Relaxed structures: amorphous C at 3.534 g/cm³

A learned potential made each cell by melting and quenching, and DFT then relaxed it at 0 K.

A cell of the glass, at a fixed density (C100), relaxed in r2SCAN+rVV10:
100
Lattice="8.2639 0 0 0 8.2639 0 0 0 8.2639" pbc="T T T"
C 7.025 3.66 0.034
C 0.27 3.876 0.095
C 6.483 0.037 0.166
C 6.376 5.073 0.198
C 7.598 6.095 0.166
C 1.835 6.258 0.158
C 4.445 6.595 0.193
C 2.801 0.136 0.253
C 1.376 7.726 0.479
C 2.639 5.167 0.824
C 7.405 1.188 0.895
C 5.59 7.623 1.039
C 5.09 1.994 1.095
C 6.584 2.499 1.125
C 2.673 2.784 1.41
C 3.732 6.073 1.424
C 5.724 4.781 1.523
C 3.471 0.274 1.622
C 0.629 3.959 1.57
C 7.844 6.436 1.59
C 4.986 0.573 1.693
C 2.063 4.098 1.733
C 0.675 7.579 1.782
C 4.039 2.601 2.01
C 6.517 7.028 2.135
C 8.09 0.573 2.178
C 2.953 1.515 2.218
C 8.132 5.109 2.218
C 4.684 5.438 2.306
C 3.174 7.251 2.363
C 6.968 3.037 2.478
C 6.771 4.484 2.519
C 0.186 2.95 2.7
C 1.711 7.09 2.832
C 7.032 8.167 2.935
C 5.811 0.875 3.04
C 2.42 4.539 3.031
C 5.679 6.294 3.131
C 0.302 1.552 3.291
C 3.818 4.724 3.316
C 4.171 3.272 3.448
C 1.792 5.738 3.492
C 2.718 1.246 3.642
C 6.33 2.301 3.57
C 0.429 5.2 3.612
C 6.445 5.251 3.804
C 3.709 7.115 3.799
C 0.543 3.739 3.942
C 5.073 0.398 4.141
C 3.029 2.549 4.131
C 1.99 3.611 4.141
C 1.153 7.697 4.122
C 1.387 0.934 4.162
C 5.178 7.164 4.205
C 7.879 7.462 4.153
C 3.613 0.237 4.302
C 3.171 5.847 4.316
C 7.685 5.923 4.335
C 7.488 1.949 4.433
C 5.328 3.152 4.385
C 5.862 4.479 4.95
C 8.101 3.178 5.116
C 5.501 1.027 5.371
C 6.977 1.094 5.527
C 7.65 8.032 5.517
C 3.337 2.483 5.551
C 4.815 2.459 5.624
C 1.406 1.251 5.725
C 2.225 3.572 5.662
C 5.554 6.927 5.745
C 3.571 0.08 5.828
C 7.076 4.105 5.809
C 7.772 5.572 5.794
C 3.408 5.751 5.782
C 1.49 7.1 5.786
C 0.995 2.7 6.101
C 4.941 5.602 6.066
C 0.722 8.262 6.232
C 5.038 0.018 6.312
C 2.839 1.275 6.256
C 7.012 6.916 6.266
C 2.918 7.11 6.28
C 2.378 4.79 6.419
C 0.924 5.681 6.361
C 6.996 1.668 6.914
C 5.09 3.01 7.045
C 6.594 3.162 6.999
C 5.723 0.8 7.454
C 5.118 5.406 7.625
C 3.142 1.466 7.719
C 0.915 2.659 7.691
C 4.403 4.143 7.724
C 7.365 7.35 7.699
C 0.405 8.233 7.655
C 2.95 4.209 7.825
C 0.618 5.492 7.841
C 3.128 7.104 7.763
C 8.202 1.403 7.913
C 4.701 1.806 7.921
C 2.41 2.701 8.199

A cell of the glass, at a fixed density (C100), relaxed in r2SCAN+rVV10:
100
Lattice="8.2639 0 0 0 8.2639 0 0 0 8.2639" pbc="T T T"
C 7.329 5.779 0.067
C 0.559 2.541 0.52
C 8.218 1.247 0.829
C 0.155 6.563 0.804
C 2.142 7.969 0.784
C 6.206 5.12 0.904
C 2.9 6.682 0.97
C 6.393 0.024 1.086
C 4.885 0.101 1.1
C 1.839 4.499 1.052
C 3.487 4.093 1.18
C 6.012 2.499 1.29
C 3.428 2.578 1.335
C 6.955 1.397 1.525
C 1.732 5.841 1.588
C 4.717 1.771 1.653
C 1.033 3.351 1.763
C 4.186 7.18 1.76
C 7.706 7.378 1.784
C 5.213 5.962 1.899
C 0.272 0.294 2.05
C 6.5 3.784 1.989
C 1.767 0.113 2.267
C 4.354 4.84 2.403
C 2.35 2.677 2.505
C 7.91 3.749 2.669
C 7.473 0.967 2.904
C 7.434 6.576 2.973
C 2.332 1.31 3.084
C 4.914 1.561 3.08
C 5.538 4.064 3.109
C 2.002 5.906 3.065
C 6.017 6.326 3.172
C 3.867 7.648 3.169
C 7.873 5.132 3.297
C 3.328 5.134 3.446
C 2.301 7.335 3.351
C 6.057 0.568 3.507
C 3.746 0.839 3.561
C 2.882 3.713 3.751
C 5.314 7.448 3.776
C 5.144 2.857 3.863
C 0.946 5.222 3.94
C 6.401 5.083 3.972
C 0.014 1.487 4.078
C 7.75 2.903 4.193
C 1.487 1.158 4.287
C 1.837 4.17 4.626
C 6.286 2.543 4.715
C 3.955 3.203 4.71
C 1.842 7.905 4.668
C 6.287 1.095 4.862
C 3.906 0.822 5.107
C 3.609 5.592 5.094
C 7.708 7.493 5.15
C 7.623 0.685 5.215
C 5.346 7.359 5.247
C 0.877 5.778 5.264
C 1.943 1.976 5.456
C 0.004 3.448 5.535
C 6.624 5.266 5.513
C 0.79 7.162 5.514
C 3.437 2.083 5.595
C 1.41 3.296 5.641
C 2.248 5.383 5.607
C 3.053 8.014 5.605
C 5.269 0.492 5.663
C 4.227 4.337 5.736
C 6.565 6.729 5.827
C 4.101 6.855 5.793
C 8.032 4.872 5.965
C 6.181 2.936 6.123
C 5.686 4.384 6.322
C 8.187 1.2 6.548
C 1.413 1.329 6.638
C 7.604 2.637 6.569
C 2.299 0.107 6.824
C 1.947 3.603 7.032
C 3.475 3.828 6.987
C 1.438 7.164 6.957
C 5.476 0.723 7.142
C 3.898 2.44 7.058
C 2.18 5.834 7.109
C 5.388 2.204 7.17
C 4.517 6.846 7.329
C 6.382 6.793 7.378
C 8.117 4.725 7.54
C 8.021 0.417 7.828
C 1.683 2.338 7.769
C 1.388 4.719 7.808
C 7.675 3.269 7.901
C 4.431 8.249 7.942
C 6.627 8.187 7.863
C 5.486 4.398 8.014
C 3.454 6.002 7.971
C 3.023 0.456 8.078
C 3.022 1.929 8.236
C 6.071 3.018 8.222
C 3.999 4.576 8.156
C 0.798 7.566 8.189

A cell of the glass, at a fixed density (C100), relaxed in r2SCAN+rVV10:
100
Lattice="8.2639 0 0 0 8.2639 0 0 0 8.2639" pbc="T T T"
C 6.071 1.359 0.006
C 5.316 7.304 0.041
C 8.239 0.227 0.077
C 4.309 3.941 0.063
C 2.336 5.246 0.071
C 5.794 3.925 0.18
C 6.572 6.49 0.281
C 4.666 1.244 0.599
C 7.296 1.172 0.885
C 8.16 2.422 0.933
C 2.217 3.195 0.948
C 2.035 0.811 1.016
C 4.64 8.045 1.051
C 0.291 4.718 1.197
C 0.883 8.177 1.17
C 1.773 4.547 1.293
C 1.343 6.851 1.268
C 1.316 2.121 1.363
C 3.679 3.437 1.359
C 6.31 3.84 1.631
C 6.96 6.406 1.705
C 4.38 2.208 1.819
C 7.807 3.593 1.836
C 0.174 6.054 1.904
C 4.048 6.861 1.88
C 6.208 5.19 2.247
C 2.613 6.655 2.244
C 7.155 0.636 2.338
C 5.016 7.91 2.39
C 0.335 0.319 2.494
C 2.465 0.768 2.478
C 4.766 5.622 2.46
C 5.572 2.808 2.56
C 3.813 4.432 2.563
C 2.446 5.149 2.65
C 6.422 7.562 2.562
C 1.178 1.5 2.75
C 3.584 1.523 2.962
C 2.391 7.728 3.245
C 6.543 1.781 3.288
C 7.956 3.743 3.39
C 4.531 0.485 3.484
C 0.471 6.261 3.518
C 4.688 3.642 3.6
C 6.841 4.805 3.601
C 0.908 7.694 3.585
C 1.68 5.309 3.984
C 5.037 6.005 3.956
C 6.337 7.022 3.959
C 0.705 1.759 4.143
C 7.643 2.489 4.1
C 7.391 6.035 4.196
C 5.698 1.083 4.268
C 5.538 4.61 4.329
C 3.552 7.922 4.273
C 3.013 2.056 4.407
C 0.923 4.113 4.426
C 0.683 0.333 4.766
C 4.116 2.885 4.78
C 1.652 2.658 4.853
C 4.03 6.587 4.867
C 6.368 8.202 4.964
C 3.125 0.703 5.243
C 2.733 5.913 5.254
C 5.163 1.965 5.36
C 7.753 0.038 5.546
C 7.48 3.009 5.561
C 8.234 4.463 5.619
C 7.348 5.778 5.63
C 1.796 0.136 5.753
C 5.436 4.262 5.791
C 3.989 3.756 5.979
C 6.108 2.95 6.107
C 2.101 6.989 6.141
C 4.369 0.924 6.174
C 4.901 6.67 6.189
C 5.433 8.066 6.156
C 3.07 4.855 6.281
C 6.039 5.48 6.373
C 7.921 7.034 6.405
C 1.425 2.275 6.535
C 0 2.373 6.595
C 0.646 4.908 6.855
C 0.926 6.419 6.868
C 1.482 0.855 7.011
C 1.945 4.443 7.168
C 3.696 2.951 7.304
C 6.075 0.035 7.455
C 4.222 6.635 7.52
C 2.868 7.357 7.513
C 3.871 1.444 7.557
C 6.318 2.757 7.642
C 2.224 3.107 7.555
C 7.329 7.53 7.675
C 7.79 2.98 7.842
C 3.723 5.248 7.789
C 6.549 5.154 7.838
C 2.635 0.586 7.892
C 7.988 4.552 7.965
C 1.758 6.549 8.171

A cell of the glass, at a fixed density (C100), relaxed in r2SCAN+rVV10:
100
Lattice="8.2639 0 0 0 8.2639 0 0 0 8.2639" pbc="T T T"
C 6.511 1.766 0.013
C 6.515 0.28 0.122
C 0 5.597 0.477
C 7.929 8.14 0.553
C 6.868 4.924 0.659
C 2.178 1.956 0.792
C 0.592 2.101 0.998
C 2.357 4.642 0.958
C 4.32 1.08 1.112
C 4.476 3.596 1.132
C 4.782 6.901 1.078
C 5.388 8.241 1.237
C 2.906 3.335 1.302
C 0.871 4.665 1.255
C 8.167 6.847 1.309
C 2.418 7.682 1.325
C 6.353 2.323 1.397
C 5.888 5.84 1.461
C 2.873 0.922 1.618
C 8.201 0.884 1.713
C 4.94 2.369 1.727
C 0.296 3.323 1.743
C 7.074 3.63 1.655
C 3.504 6.946 1.999
C 1.156 7.236 2.132
C 5.185 4.758 2.193
C 2.925 5.631 2.236
C 7.041 6.401 2.33
C 6.907 1.349 2.353
C 5.883 0.195 2.625
C 2.553 3.108 2.739
C 0.731 4.989 2.725
C 0.579 0.16 2.884
C 6.466 4.16 2.907
C 2.696 1.57 2.978
C 1.637 6.075 3.015
C 1.164 3.637 3.067
C 4.038 5.072 3.093
C 4.732 2.644 3.192
C 7.535 5.243 3.212
C 6.613 7.364 3.326
C 3.666 7.463 3.448
C 3.697 3.705 3.503
C 4.671 0.31 3.62
C 1.585 0.881 3.68
C 6.999 1.905 3.672
C 3.971 1.565 3.786
C 6.041 3.009 3.836
C 4.321 6.215 4.131
C 7.824 7.944 4.05
C 5.68 6.781 4.421
C 2.318 7.921 4.353
C 1.117 3.515 4.529
C 1.65 6.604 4.499
C 1.192 1.946 4.744
C 7.696 5.526 4.71
C 7.26 0.938 4.777
C 3.546 3.605 4.947
C 5.127 8.108 4.927
C 0.248 6.823 4.961
C 3.73 2.104 5.184
C 5.858 3.196 5.326
C 8.242 4.221 5.267
C 2.262 4.188 5.381
C 6.462 6.021 5.403
C 2.398 1.643 5.623
C 8.165 1.785 5.558
C 2.392 5.798 5.62
C 3.811 6.295 5.621
C 6.027 0.717 5.667
C 4.635 4.069 5.724
C 2.621 0.175 5.768
C 7.303 3.155 5.775
C 5.199 1.998 5.939
C 3.985 7.843 5.871
C 6.791 6.877 6.62
C 0.009 7.012 6.567
C 0.418 4.392 6.72
C 1.845 2.201 6.835
C 1.794 3.728 6.791
C 6.037 5.618 6.781
C 0.386 1.486 6.923
C 4.562 5.843 6.934
C 6.079 8.124 6.984
C 4.118 4.457 7.136
C 7.543 3.548 7.2
C 2.037 5.934 7.227
C 4.589 8.105 7.204
C 2.075 0.012 7.288
C 0.56 5.779 7.319
C 0.54 0.013 7.39
C 5.202 2.211 7.457
C 6.383 4.397 7.672
C 2.641 4.639 7.665
C 2.614 1.425 7.768
C 4.151 1.209 7.881
C 7.901 2.26 7.928
C 5.014 3.654 7.964
C 4.155 6.915 7.954
C 2.629 7.135 8.027

A cell of the glass, at a fixed density (C100), relaxed in r2SCAN+rVV10:
100
Lattice="8.2639 0 0 0 8.2639 0 0 0 8.2639" pbc="T T T"
C 0.743 0.191 0.002
C 6.511 3.223 0.147
C 6.603 5.542 0.172
C 6.368 7.02 0.156
C 4.984 7.648 0.199
C 8.06 3.138 0.295
C 2.041 5.492 0.457
C 2.467 3.881 0.756
C 0.708 5.944 0.813
C 4.286 1.565 1.043
C 2.833 0.954 1.123
C 3.876 4.161 1.069
C 3.124 6.438 1.109
C 0.483 7.463 1.125
C 5.169 0.323 1.441
C 6.628 0.645 1.407
C 7.275 7.55 1.469
C 6.001 3.44 1.602
C 4.508 2.98 1.744
C 6.315 5.005 1.693
C 1.751 3.166 1.828
C 0.409 3.646 1.802
C 2.805 7.854 1.85
C 1.926 1.724 2.028
C 3.872 5.479 1.966
C 0.494 5.136 2.081
C 1.385 7.786 2.322
C 7.431 5.404 2.62
C 5.255 5.613 2.614
C 1.057 0.852 2.73
C 6.803 1.395 2.761
C 6.659 2.839 2.782
C 7.216 6.854 2.856
C 5.073 8.036 2.915
C 2.401 2.721 3.09
C 3.853 2.865 3.124
C 8.003 3.331 3.113
C 3.608 8.046 3.116
C 3.043 5.404 3.2
C 1.528 5.481 3.293
C 5.823 6.854 3.321
C 1.376 6.949 3.544
C 8.2 1.195 3.551
C 5.673 0.912 3.679
C 4.261 1.541 3.815
C 7.427 4.474 3.801
C 3.811 4.268 3.869
C 5.174 4.733 3.875
C 3.045 6.951 3.935
C 6.125 3.655 4.008
C 8.174 7.201 4.102
C 0.272 2.473 4.24
C 1.755 2.657 4.516
C 7.867 0.304 4.638
C 1.297 5.113 4.82
C 6.473 0.723 5.018
C 8.109 4.954 4.992
C 6.183 6.64 5.041
C 3.891 1.506 5.237
C 3.462 4.158 5.25
C 7.663 6.325 5.227
C 1.996 3.944 5.345
C 5.463 5.41 5.322
C 3.594 6.999 5.338
C 1.778 0.267 5.367
C 2.425 1.538 5.48
C 5.716 3.153 5.45
C 7.903 2.622 5.713
C 4.267 2.958 5.793
C 4.089 5.593 5.824
C 4.537 0.035 5.879
C 0.431 0.457 5.883
C 6.514 2.029 5.918
C 5.967 7.909 5.853
C 7.708 4.053 6.114
C 2.414 7.423 6.078
C 6.206 4.352 6.21
C 1.571 6.202 6.19
C 0.161 6.458 6.644
C 0.459 1.767 6.654
C 1.72 4.071 6.86
C 1.947 1.817 7.01
C 0.038 7.837 7.014
C 2.279 5.385 7.233
C 4.326 0.324 7.305
C 3.957 3.014 7.269
C 3.786 5.533 7.264
C 6.848 7.963 7.322
C 0.238 4.151 7.408
C 2.993 7.891 7.426
C 6.064 2.006 7.578
C 2.482 3.09 7.603
C 5.912 4.44 7.694
C 4.597 1.753 7.824
C 4.447 4.332 7.922
C 8.089 5.511 7.92
C 2.138 0.631 8.043
C 8.221 1.57 8.077
C 6.88 1.005 8.177
C 3.798 6.796 8.161

A cell of the glass, at a fixed density (C100), relaxed in r2SCAN+rVV10:
100
Lattice="8.2639 0 0 0 8.2639 0 0 0 8.2639" pbc="T T T"
C 6.175 1.576 0.061
C 6.23 3.892 0.094
C 7.694 7.989 0.208
C 0.703 0.573 0.37
C 5.342 7.45 0.357
C 4.804 1.982 0.459
C 0.362 5.674 0.453
C 3.037 0.187 0.561
C 3.858 4.067 0.637
C 6.454 0.346 0.73
C 6.093 6.213 0.783
C 1.579 6.649 0.845
C 2.708 3.13 0.914
C 0.343 4.142 1.042
C 2.964 6.126 0.99
C 7.566 6.606 0.952
C 3.969 7.4 1.036
C 7.062 4.003 1.345
C 1.845 4.005 1.841
C 1.008 0.632 1.858
C 2.471 0.818 1.908
C 4.319 4.546 1.933
C 4.464 2.029 1.986
C 2.979 2.162 2.036
C 5.466 5.6 2.068
C 2.929 5.198 2.196
C 1.082 7.286 2.164
C 6.463 0.68 2.262
C 7.977 6.775 2.346
C 6.453 3.29 2.424
C 4.302 7.768 2.433
C 6.622 4.79 2.466
C 5.047 0.801 2.635
C 4.94 3.318 2.603
C 7.065 2.018 2.897
C 0.247 1.523 2.983
C 2.226 3.03 3.039
C 7.213 7.86 3.048
C 7.676 5.439 3.136
C 5.117 6.669 3.117
C 3.005 8.217 3.062
C 1.978 7.198 3.366
C 2.833 5.847 3.55
C 0.923 2.684 3.653
C 0.132 4.204 3.748
C 8.156 0.353 3.938
C 6.291 7.169 3.952
C 4.894 0.944 4.102
C 4.584 3.5 4.088
C 3.028 3.488 4.245
C 4.257 6.143 4.161
C 3.545 0.396 4.363
C 6.755 2.267 4.424
C 7.216 6.055 4.444
C 1.017 7.73 4.487
C 2.412 4.858 4.572
C 5.266 2.288 4.69
C 0.972 4.905 4.743
C 5.031 4.857 4.831
C 5.856 0.035 4.873
C 7.406 3.702 4.868
C 7.143 0.876 4.952
C 0.356 6.404 5.048
C 3.816 7.272 5.15
C 1.093 2.565 5.249
C 6.562 4.938 5.237
C 2.558 2.588 5.406
C 2.919 1.112 5.479
C 0.478 3.825 5.66
C 1.616 0.329 5.77
C 2.894 5.252 5.911
C 2.828 6.694 6.013
C 4.805 7.994 6.05
C 4.35 4.779 6.126
C 5.102 2.159 6.171
C 7.557 0.918 6.325
C 0.7 1.443 6.272
C 4.093 1.001 6.502
C 0.473 6.76 6.515
C 6.877 5.512 6.742
C 6.543 6.904 6.692
C 1.791 7.451 6.72
C 2.911 3.154 6.777
C 4.413 3.362 6.768
C 6.451 1.822 6.905
C 0.78 4.232 7.01
C 2.33 4.509 7.04
C 7.621 7.771 6.962
C 5.199 7.111 7.129
C 0.091 5.513 7.249
C 4.644 5.65 7.287
C 1.049 1.86 7.765
C 7.059 2.816 7.814
C 2.506 2.299 7.914
C 5.965 5.232 7.877
C 3.644 1.251 7.977
C 0.281 3.175 8.016
C 3.357 5.212 8.122
C 4.85 3.347 8.211
C 1.8 7.845 8.205
